Relaxed point defects in BaPdSi (P213)

Each is one defect in a periodic cell, named by the atoms that it adds and removes. Nearby atoms may have rearranged, and its site needn't be the most stable one. Unless it was free, the lattice is the bulk crystal's, which may come from another functional.

One Ba vacancy (Ba15Pd16Si16), relaxed in r2SCAN:
47
Lattice="6.7016 -6.7016 -6.7016 6.7016 6.7016 -6.7016 6.7016 6.7016 6.7016" pbc="T T T"
Si 11.067 1.009 -11.059
Pd 12.751 0.637 -9.391
Si 14.444 2.305 -9.025
Ba 10.98 2.421 -7.64
Pd 14.047 3.983 -7.349
Pd 10.685 -0.647 -6.058
Pd 10.714 6.049 -6.065
Pd 17.373 6.06 -6.062
Ba 7.606 0.92 -5.774
Si 9.007 -2.323 -5.661
Si 9.046 4.366 -5.693
Si 15.709 4.372 -5.671
Si 4.389 1.041 -4.371
Si 11.074 1.031 -4.396
Si 11.08 7.743 -4.396
Ba 5.825 -2.519 -4.309
Ba 12.465 4.279 -4.281
Ba 5.843 4.376 -4.302
Pd 9.419 2.716 -3.991
Pd 16.114 2.717 -3.986
Pd 16.119 9.413 -3.984
Pd 6.07 0.647 -2.708
Pd 12.762 0.64 -2.732
Pd 12.756 7.345 -2.719
Ba 9.094 5.825 -2.519
Ba 9.139 -0.931 -2.439
Ba 15.824 5.763 -2.423
Ba 2.4 -0.859 -2.325
Si 7.743 2.33 -2.313
Si 14.412 2.344 -2.336
Si 14.434 9.008 -2.329
Si 5.677 -1.042 -1.048
Si 5.66 5.653 -1.025
Si 12.355 5.677 -1.042
Ba 4.182 2.392 -0.877
Ba 11.078 2.4 -0.859
Ba 10.964 9.139 -0.931
Pd 14.04 4.012 -0.653
Pd 7.349 3.993 -0.631
Pd 14.043 10.671 -0.641
Pd 10.695 6.07 0.647
Ba 7.621 0.927 0.904
Ba 7.629 7.606 0.92
Si 9.032 4.389 1.041
Ba 5.77 4.262 2.437
Pd 2.656 2.656 2.656
Si 5.719 5.719 5.719

One Pd vacancy (Ba16Pd15Si16), relaxed in r2SCAN:
47
Lattice="6.7016 -6.7016 -6.7016 6.7016 6.7016 -6.7016 6.7016 6.7016 6.7016" pbc="T T T"
Si 11.095 1.039 -11.092
Pd 12.745 0.617 -9.403
Si 14.381 2.257 -8.921
Si 12.354 -1.03 -7.723
Si 12.381 5.652 -7.732
Ba 10.939 2.42 -7.592
Pd 7.333 4.002 -7.333
Pd 14.048 3.981 -7.327
Pd 10.683 -0.625 -6.057
Pd 10.702 6.043 -6.085
Pd 17.405 6.071 -6.07
Ba 7.59 0.944 -5.79
Si 8.959 -2.219 -5.723
Si 9.013 4.393 -5.662
Si 15.73 4.397 -5.671
Si 11.098 1.03 -4.374
Si 11.184 7.68 -4.445
Ba 12.512 4.238 -4.282
Ba 5.796 4.275 -4.276
Ba 5.759 -2.432 -4.244
Pd 9.42 2.708 -3.988
Pd 16.117 2.719 -3.994
Pd 16.111 9.415 -3.983
Pd 6.061 0.632 -2.708
Pd 12.772 0.631 -2.7
Pd 12.778 7.347 -2.72
Ba 9.11 -0.942 -2.48
Ba 15.823 5.811 -2.464
Ba 2.426 -0.906 -2.427
Ba 9.159 5.759 -2.432
Si 7.736 2.308 -2.313
Si 14.442 2.311 -2.309
Si 14.434 9.029 -2.305
Si 12.373 5.68 -1.049
Ba 10.977 2.426 -0.906
Ba 4.27 2.457 -0.943
Ba 10.923 9.11 -0.942
Pd 14.02 4 -0.658
Pd 7.334 3.993 -0.64
Pd 10.695 6.061 0.632
Ba 7.645 0.912 0.889
Ba 7.613 7.59 0.944
Si 9.01 4.389 1.034
Ba 1.078 1.078 1.078
Si 11.09 7.736 2.308
Ba 5.76 4.221 2.408
Si 5.683 5.683 5.683

One Si vacancy (Ba16Pd16Si15), relaxed in r2SCAN:
47
Lattice="6.7016 -6.7016 -6.7016 6.7016 6.7016 -6.7016 6.7016 6.7016 6.7016" pbc="T T T"
Si 11.127 1.124 -11.077
Pd 12.775 0.648 -9.406
Ba 9.152 -0.912 -9.15
Si 14.449 2.316 -9.022
Ba 10.955 2.45 -7.613
Pd 14.016 3.979 -7.355
Pd 7.35 -2.704 -7.33
Pd 7.494 3.828 -7.284
Pd 10.681 -0.654 -6.089
Pd 10.699 6.073 -6.053
Pd 17.231 6.119 -5.909
Ba 7.61 0.89 -5.792
Si 9.018 -2.32 -5.656
Si 15.704 4.316 -5.707
Si 9.028 4.425 -5.578
Si 11.017 0.995 -4.401
Si 11.083 7.747 -4.385
Ba 5.804 -2.424 -4.269
Ba 5.776 4.256 -4.272
Ba 12.492 4.253 -4.252
Pd 9.408 2.706 -3.965
Pd 12.821 0.792 -2.874
Pd 6.057 0.63 -2.725
Pd 12.749 7.314 -2.723
Ba 9.125 -0.903 -2.381
Ba 9.134 5.804 -2.424
Si 14.398 9.002 -2.386
Si 7.731 2.301 -2.315
Si 14.527 2.326 -2.276
Si 5.648 -1.037 -1.05
Si 5.664 5.651 -1.054
Si 12.353 5.648 -1.037
Ba 4.277 2.432 -0.897
Ba 10.957 2.429 -0.926
Ba 11.022 9.125 -0.903
Pd 7.332 3.976 -0.644
Pd 10.678 6.057 0.63
Ba 0.867 0.867 0.867
Ba 7.592 0.909 0.908
Ba 7.611 7.61 0.89
Si 9.002 4.387 1.029
Si 11.088 7.731 2.301
Ba 5.799 4.32 2.424
Pd 2.717 2.717 2.717
Pd 9.408 2.737 2.706
Pd 9.438 9.408 2.706
Ba 9.131 5.776 4.256
